Relaxed structures from a DFT study of As on Si's site at the Lomer edge dislocation in Si (Fd-3m)

They can include metastable forms and reference structures, such as a clean host or a free molecule. Learned potentials proposed many of the starting structures, and made any amorphous part.

The defect in the dipole's cell (AsSi559, charge +1), relaxed in r2SCAN:
560
Lattice="19.118 -19.3038 -1.9265 19.1181 19.3038 1.9234 0 0 15.3992" pbc="T T T"
Si 19.204 -17.249 0
Si 21.221 -15.867 -0.001
Si 17.398 -15.838 0
Si 15.895 -11.68 -0.001
Si 19.629 -11.741 -0.001
Si 23.469 -11.735 -0.002
Si 12.128 -11.557 -0.001
Si 25.45 -10.373 -0.001
Si 10.196 -10.292 -0.001
Si 14.051 -10.294 -0.001
Si 17.784 -10.32 -0.001
Si 21.552 -10.348 -0.002
Si 8.275 -6.474 0
Si 12.116 -6.473 -0.001
Si 15.825 -6.311 -0.001
Si 19.527 -6.197 -0.001
Si 23.388 -6.175 0
Si 27.335 -6.046 -0.007
Si 31.294 -6.046 -0.006
Si 10.195 -5.239 -0.001
Si 6.493 -5.024 0
Si 13.898 -5.024 -0.001
Si 17.576 -4.817 -0.001
Si 21.39 -4.809 0
Si 25.277 -4.746 0.008
Si 33.352 -4.746 0.008
Si 29.314 -4.606 0.04
Si 9.005 -1.246 -0.001
Si 11.386 -1.246 0
Si 5.415 -0.767 0
Si 14.976 -0.766 -0.001
Si 1.547 -0.711 0.001
Si 18.845 -0.711 0
Si 22.715 -0.667 0.003
Si 35.914 -0.666 0.002
Si 26.652 -0.524 0.024
Si 31.978 -0.524 0.024
Si 18.855 -18.593 1.924
Si 17.583 -14.484 1.925
Si 21.397 -14.497 1.923
Si 19.535 -13.107 1.924
Si 23.399 -13.137 1.923
Si 15.829 -12.993 1.924
Si 10.196 -9.012 1.924
Si 14.05 -9.01 1.924
Si 17.783 -8.985 1.924
Si 21.549 -8.958 1.923
Si 25.448 -8.936 1.922
Si 29.314 -8.93 1.922
Si 8.264 -7.748 1.925
Si 12.127 -7.747 1.924
Si 15.894 -7.623 1.924
Si 19.627 -7.563 1.924
Si 23.467 -7.573 1.926
Si 27.378 -7.487 1.928
Si 10.195 -3.994 1.924
Si 6.586 -3.724 1.925
Si 13.805 -3.723 1.924
Si 17.387 -3.461 1.924
Si 21.211 -3.438 1.924
Si 25.156 -3.343 1.927
Si 33.474 -3.343 1.928
Si 29.314 -3.094 1.928
Si 8.507 -2.478 1.924
Si 11.883 -2.479 1.925
Si 4.991 -2.1 1.925
Si 15.401 -2.099 1.924
Si 19.195 -2.054 1.924
Si 23.05 -2.021 1.926
Si 35.579 -2.02 1.925
Si 27.05 -1.896 1.929
Si 31.58 -1.897 1.929
Si 7.942 1.893 1.925
Si 12.45 1.893 1.924
Si 3.942 2.02 1.925
Si 16.45 2.02 1.924
Si 20.307 2.055 1.925
Si 24.101 2.106 1.93
Si 34.529 2.107 1.928
Si 27.624 2.481 1.925
Si 31.005 2.48 1.925
Si 10.195 3.108 1.924
Si 6.047 3.341 1.924
Si 14.344 3.341 1.924
Si 18.289 3.437 1.924
Si 22.113 3.464 1.925
Si 25.702 3.725 1.923
Si 32.927 3.725 1.923
Si 29.315 3.994 1.922
Si 8.258 7.48 1.924
Si 12.134 7.48 1.924
Si 16.041 7.568 1.924
Si 19.882 7.562 1.924
Si 23.615 7.623 1.924
Si 27.383 7.747 1.923
Si 10.196 8.922 1.925
Si 14.06 8.931 1.925
Si 17.958 8.955 1.925
Si 21.726 8.984 1.924
Si 25.459 9.009 1.923
Si 23.685 12.991 1.923
Si 16.123 13.129 1.926
Si 19.983 13.106 1.924
Si 18.12 14.496 1.926
Si 21.933 14.486 1.924
Si 19.203 -17.249 3.848
Si 21.22 -15.867 3.848
Si 17.395 -15.842 3.848
Si 15.895 -11.68 3.849
Si 19.629 -11.74 3.848
Si 23.47 -11.734 3.847
Si 12.128 -11.556 3.849
Si 25.451 -10.371 3.848
Si 10.196 -10.292 3.849
Si 14.051 -10.294 3.849
Si 17.784 -10.32 3.849
Si 21.552 -10.347 3.848
Si 8.275 -6.474 3.849
Si 12.116 -6.473 3.849
Si 15.826 -6.311 3.849
Si 19.529 -6.196 3.848
Si 23.394 -6.169 3.848
Si 27.349 -6.035 3.849
Si 31.28 -6.035 3.848
Si 10.195 -5.239 3.849
Si 6.493 -5.024 3.849
Si 13.898 -5.024 3.849
Si 17.577 -4.817 3.848
Si 21.393 -4.808 3.849
Si 25.286 -4.742 3.85
Si 29.315 -4.577 3.848
Si 9.005 -1.246 3.849
Si 11.386 -1.246 3.849
Si 5.415 -0.767 3.85
Si 14.976 -0.766 3.849
Si 18.847 -0.711 3.849
Si 22.719 -0.667 3.85
Si 35.91 -0.666 3.849
Si 7.548 0.543 3.849
Si 12.842 0.543 3.849
Si 3.608 0.667 3.85
Si 16.783 0.667 3.849
Si 20.655 0.711 3.849
Si 24.527 0.766 3.849
Si 34.103 0.767 3.848
Si 28.124 1.246 3.848
Si 30.505 1.245 3.848
Si 10.196 4.57 3.849
Si 6.172 4.739 3.849
Si 14.22 4.738 3.849
Si 18.113 4.807 3.849
Si 25.61 5.024 3.849
Si 33.019 5.025 3.848
Si 29.315 5.238 3.848
Si 8.234 6.033 3.85
Si 12.157 6.033 3.85
Si 16.111 6.166 3.85
Si 19.976 6.196 3.849
Si 23.681 6.311 3.848
Si 27.394 6.472 3.848
Si 31.235 6.473 3.847
Si 17.961 10.344 3.85
Si 21.727 10.319 3.848
Si 25.459 10.292 3.848
Si 14.063 10.367 3.848
Si 19.883 11.74 3.849
Si 23.616 11.68 3.848
Si 22.123 15.842 3.849
Si 20.315 17.25 3.849
Si 33.343 -4.742 3.85
Si 1.545 -0.711 3.85
Si 26.664 -0.541 3.852
Si 31.966 -0.54 3.851
Si 21.928 4.819 3.85
Si 16.044 11.73 3.852
Si 12.133 11.817 3.855
Si 18.299 15.866 3.85
Si 18.855 -18.593 5.773
Si 17.583 -14.484 5.771
Si 21.398 -14.496 5.772
Si 19.535 -13.107 5.772
Si 23.4 -13.136 5.772
Si 15.829 -12.993 5.773
Si 10.196 -9.012 5.774
Si 14.051 -9.01 5.773
Si 17.783 -8.984 5.773
Si 21.551 -8.956 5.772
Si 25.449 -8.935 5.772
Si 29.314 -8.928 5.772
Si 8.264 -7.748 5.774
Si 12.127 -7.747 5.774
Si 15.894 -7.623 5.774
Si 19.627 -7.563 5.773
Si 23.469 -7.571 5.772
Si 27.377 -7.486 5.772
Si 10.195 -3.994 5.774
Si 6.586 -3.724 5.774
Si 13.805 -3.723 5.774
Si 17.387 -3.461 5.773
Si 21.213 -3.437 5.773
Si 25.161 -3.341 5.772
Si 33.469 -3.341 5.772
Si 29.315 -3.105 5.772
Si 8.507 -2.479 5.774
Si 11.884 -2.479 5.774
Si 4.99 -2.1 5.775
Si 15.401 -2.099 5.773
Si 19.196 -2.054 5.773
Si 23.053 -2.022 5.773
Si 35.575 -2.021 5.772
Si 27.056 -1.896 5.772
Si 31.573 -1.895 5.772
Si 7.942 1.894 5.774
Si 12.45 1.893 5.774
Si 3.942 2.02 5.774
Si 16.45 2.02 5.774
Si 20.307 2.054 5.773
Si 24.105 2.1 5.773
Si 34.525 2.102 5.772
Si 27.625 2.479 5.772
Si 31.005 2.479 5.773
Si 10.195 3.109 5.774
Si 6.047 3.341 5.774
Si 14.344 3.341 5.774
Si 18.29 3.437 5.774
Si 22.116 3.46 5.773
Si 25.702 3.722 5.773
Si 32.927 3.723 5.772
Si 29.315 3.992 5.772
Si 8.259 7.481 5.774
Si 12.133 7.481 5.774
Si 16.04 7.569 5.774
Si 19.881 7.563 5.774
Si 23.615 7.623 5.773
Si 27.383 7.747 5.773
Si 10.196 8.924 5.775
Si 14.058 8.933 5.775
Si 17.958 8.955 5.775
Si 21.726 8.984 5.773
Si 25.459 9.009 5.773
Si 23.684 12.992 5.773
Si 16.117 13.135 5.775
Si 19.981 13.107 5.774
Si 18.118 14.496 5.775
Si 21.932 14.486 5.774
Si 19.204 -17.248 7.697
Si 21.221 -15.867 7.697
Si 17.398 -15.838 7.696
Si 15.895 -11.68 7.698
Si 19.629 -11.741 7.697
Si 23.47 -11.734 7.697
Si 12.128 -11.557 7.698
Si 25.451 -10.371 7.697
Si 10.196 -10.292 7.699
Si 14.051 -10.294 7.698
Si 17.784 -10.32 7.698
Si 21.552 -10.348 7.696
Si 8.275 -6.474 7.699
Si 12.116 -6.473 7.699
Si 15.826 -6.311 7.698
Si 19.529 -6.196 7.697
Si 23.394 -6.169 7.696
Si 27.349 -6.035 7.696
Si 31.28 -6.035 7.696
Si 10.195 -5.239 7.699
Si 6.493 -5.024 7.699
Si 13.898 -5.024 7.699
Si 17.577 -4.817 7.698
Si 21.393 -4.808 7.697
Si 25.286 -4.742 7.695
Si 33.343 -4.742 7.695
Si 29.315 -4.577 7.697
Si 9.005 -1.246 7.698
Si 11.386 -1.246 7.699
Si 5.415 -0.767 7.699
Si 14.976 -0.766 7.698
Si 1.545 -0.711 7.699
Si 18.847 -0.711 7.698
Si 22.719 -0.667 7.696
Si 35.91 -0.666 7.695
Si 26.664 -0.541 7.693
Si 31.966 -0.54 7.693
Si 7.548 0.543 7.699
Si 12.842 0.543 7.699
Si 3.608 0.667 7.699
Si 16.783 0.667 7.698
Si 20.655 0.711 7.697
Si 24.527 0.766 7.697
Si 34.103 0.767 7.696
Si 28.124 1.246 7.697
Si 30.505 1.245 7.697
Si 10.196 4.57 7.699
Si 6.172 4.74 7.699
Si 14.22 4.739 7.699
Si 18.112 4.808 7.698
Si 21.928 4.818 7.697
Si 25.61 5.025 7.696
Si 33.019 5.025 7.696
Si 29.315 5.238 7.697
Si 8.234 6.034 7.699
Si 12.157 6.034 7.699
Si 16.11 6.167 7.699
Si 19.976 6.196 7.698
Si 23.681 6.311 7.697
Si 27.394 6.472 7.697
Si 31.235 6.473 7.697
Si 17.96 10.346 7.699
Si 21.727 10.319 7.698
Si 25.459 10.293 7.698
Si 14.061 10.369 7.699
Si 16.042 11.732 7.699
Si 19.882 11.74 7.698
Si 23.616 11.68 7.698
Si 12.133 11.818 7.699
Si 22.122 15.842 7.698
Si 18.297 15.867 7.699
Si 20.314 17.25 7.698
Si 18.859 -18.591 9.622
Si 17.583 -14.483 9.622
Si 21.397 -14.497 9.622
Si 19.535 -13.106 9.622
Si 23.399 -13.137 9.622
Si 15.829 -12.991 9.623
Si 10.196 -9.013 9.624
Si 14.051 -9.01 9.623
Si 17.783 -8.985 9.623
Si 21.549 -8.958 9.621
Si 25.448 -8.936 9.623
Si 29.314 -8.93 9.622
Si 8.264 -7.748 9.624
Si 12.127 -7.747 9.623
Si 15.894 -7.623 9.623
Si 19.627 -7.563 9.622
Si 23.467 -7.573 9.619
Si 27.378 -7.487 9.617
Si 10.195 -3.994 9.624
Si 6.586 -3.724 9.624
Si 13.805 -3.723 9.623
Si 17.387 -3.461 9.622
Si 21.211 -3.438 9.621
Si 25.156 -3.342 9.617
Si 33.474 -3.343 9.617
Si 29.314 -3.094 9.617
Si 8.507 -2.478 9.623
Si 11.883 -2.479 9.624
Si 4.991 -2.1 9.624
Si 15.401 -2.099 9.623
Si 19.195 -2.054 9.622
Si 23.05 -2.021 9.62
Si 35.579 -2.02 9.619
Si 27.05 -1.896 9.616
Si 31.58 -1.897 9.615
Si 7.942 1.894 9.623
Si 12.45 1.893 9.623
Si 3.942 2.02 9.624
Si 16.45 2.02 9.623
Si 20.307 2.055 9.621
Si 24.101 2.106 9.616
Si 34.53 2.107 9.615
Si 27.624 2.481 9.619
Si 31.005 2.48 9.62
Si 10.195 3.109 9.623
Si 6.047 3.342 9.623
Si 14.344 3.341 9.623
Si 18.289 3.437 9.623
Si 22.113 3.464 9.622
Si 25.702 3.725 9.622
Si 32.927 3.725 9.622
Si 29.315 3.993 9.622
Si 8.259 7.481 9.624
Si 12.133 7.481 9.624
Si 16.04 7.569 9.624
Si 19.882 7.562 9.622
Si 23.615 7.623 9.622
Si 27.383 7.747 9.622
Si 10.196 8.924 9.623
Si 14.059 8.933 9.623
Si 17.958 8.955 9.623
Si 21.726 8.984 9.622
Si 25.459 9.009 9.622
Si 23.684 12.992 9.622
Si 16.117 13.135 9.623
Si 19.981 13.107 9.623
Si 18.118 14.496 9.622
Si 21.932 14.486 9.623
Si 19.203 -17.249 11.548
Si 21.22 -15.866 11.547
Si 17.399 -15.837 11.548
Si 15.895 -11.68 11.548
Si 19.629 -11.741 11.547
Si 23.469 -11.735 11.547
Si 12.128 -11.556 11.548
Si 25.45 -10.373 11.546
Si 10.196 -10.292 11.549
Si 14.052 -10.293 11.548
Si 17.784 -10.32 11.548
Si 21.552 -10.348 11.547
Si 8.275 -6.474 11.549
Si 12.116 -6.473 11.548
Si 15.825 -6.312 11.548
Si 19.527 -6.197 11.547
Si 23.388 -6.175 11.545
Si 10.195 -5.239 11.548
Si 6.493 -5.025 11.549
Si 13.898 -5.024 11.548
Si 17.576 -4.817 11.547
Si 21.39 -4.809 11.545
Si 25.277 -4.746 11.537
Si 33.352 -4.746 11.537
Si 29.314 -4.606 11.505
Si 9.005 -1.246 11.548
Si 11.386 -1.246 11.549
Si 5.415 -0.767 11.549
Si 14.976 -0.766 11.548
Si 1.547 -0.711 11.548
Si 18.845 -0.711 11.547
Si 22.715 -0.667 11.543
Si 35.914 -0.666 11.542
Si 26.652 -0.524 11.521
Si 31.978 -0.524 11.52
Si 7.549 0.544 11.549
Si 12.842 0.543 11.548
Si 3.609 0.668 11.549
Si 16.782 0.668 11.548
Si 20.652 0.713 11.546
Si 24.511 0.778 11.545
Si 34.119 0.78 11.543
Si 28.123 1.252 11.547
Si 30.505 1.252 11.548
Si 10.196 4.57 11.549
Si 6.172 4.739 11.548
Si 14.22 4.738 11.549
Si 18.113 4.807 11.548
Si 21.928 4.819 11.547
Si 25.609 5.026 11.546
Si 33.019 5.026 11.546
Si 29.315 5.24 11.547
Si 8.234 6.033 11.548
Si 12.157 6.033 11.548
Si 16.111 6.166 11.548
Si 19.976 6.197 11.548
Si 23.681 6.312 11.547
Si 27.394 6.473 11.547
Si 31.235 6.474 11.547
Si 17.961 10.344 11.548
Si 21.727 10.319 11.547
Si 25.459 10.292 11.547
Si 14.063 10.367 11.549
Si 16.044 11.73 11.546
Si 19.883 11.74 11.547
Si 23.616 11.68 11.547
Si 12.133 11.817 11.543
Si 22.123 15.842 11.548
Si 18.299 15.866 11.547
Si 20.315 17.25 11.547
Si 27.335 -6.046 11.552
Si 31.294 -6.046 11.551
Si 18.858 -18.591 13.474
Si 17.583 -14.483 13.474
Si 21.397 -14.497 13.473
Si 19.535 -13.106 13.473
Si 23.398 -13.137 13.472
Si 15.829 -12.991 13.473
Si 10.196 -9.013 13.474
Si 14.051 -9.01 13.473
Si 17.782 -8.985 13.473
Si 21.549 -8.958 13.472
Si 25.444 -8.941 13.472
Si 29.314 -8.934 13.472
Si 8.264 -7.748 13.474
Si 12.127 -7.747 13.473
Si 15.894 -7.623 13.473
Si 19.626 -7.563 13.472
Si 23.467 -7.573 13.472
Si 27.375 -7.496 13.472
Si 10.195 -3.994 13.474
Si 6.587 -3.725 13.474
Si 13.805 -3.724 13.473
Si 17.385 -3.463 13.472
Si 21.203 -3.443 13.472
Si 25.118 -3.372 13.472
Si 33.512 -3.372 13.472
As 29.316 -3.093 13.472
Si 8.508 -2.478 13.473
Si 11.883 -2.479 13.474
Si 4.992 -2.099 13.474
Si 15.4 -2.098 13.473
Si 19.191 -2.052 13.473
Si 23.034 -2.013 13.472
Si 35.595 -2.013 13.472
Si 26.927 -1.849 13.472
Si 31.704 -1.847 13.472
Si 7.941 1.893 13.474
Si 12.45 1.893 13.473
Si 3.941 2.02 13.474
Si 16.451 2.02 13.473
Si 20.307 2.054 13.473
Si 24.101 2.107 13.473
Si 34.529 2.108 13.471
Si 27.622 2.482 13.472
Si 31.006 2.482 13.472
Si 10.195 3.109 13.473
Si 6.047 3.342 13.473
Si 14.344 3.341 13.473
Si 18.29 3.437 13.473
Si 22.113 3.466 13.473
Si 25.701 3.727 13.472
Si 32.928 3.727 13.472
Si 29.314 3.994 13.472
Si 8.258 7.48 13.473
Si 12.134 7.48 13.473
Si 16.041 7.568 13.473
Si 19.882 7.562 13.473
Si 23.615 7.623 13.472
Si 27.383 7.747 13.472
Si 10.196 8.922 13.472
Si 14.06 8.931 13.473
Si 17.958 8.955 13.473
Si 21.726 8.984 13.473
Si 25.459 9.009 13.472
Si 23.685 12.991 13.472
Si 16.123 13.129 13.471
Si 19.983 13.106 13.473
Si 18.12 14.496 13.471
Si 21.933 14.486 13.472
Si 7.549 0.544 15.399
Si 12.842 0.543 15.398
Si 3.609 0.668 15.399
Si 16.782 0.668 15.398
Si 20.652 0.713 15.399
Si 24.511 0.778 15.4
Si 34.119 0.779 15.399
Si 28.123 1.252 15.396
Si 30.505 1.252 15.397
Si 10.196 4.569 15.399
Si 6.171 4.739 15.399
Si 14.22 4.738 15.399
Si 18.113 4.807 15.398
Si 21.928 4.819 15.399
Si 25.609 5.026 15.398
Si 33.019 5.026 15.398
Si 29.315 5.239 15.397
Si 8.234 6.033 15.398
Si 12.157 6.032 15.398
Si 16.111 6.166 15.399
Si 19.976 6.196 15.398
Si 23.681 6.312 15.398
Si 27.394 6.473 15.397
Si 31.235 6.474 15.397
Si 17.962 10.344 15.399
Si 21.727 10.319 15.398
Si 25.459 10.292 15.398
Si 14.066 10.364 15.398
Si 16.044 11.73 15.399
Si 19.883 11.74 15.398
Si 23.616 11.68 15.397
Si 12.135 11.809 15.398
Si 22.126 15.84 15.398
Si 18.308 15.862 15.398
Si 20.319 17.251 15.398
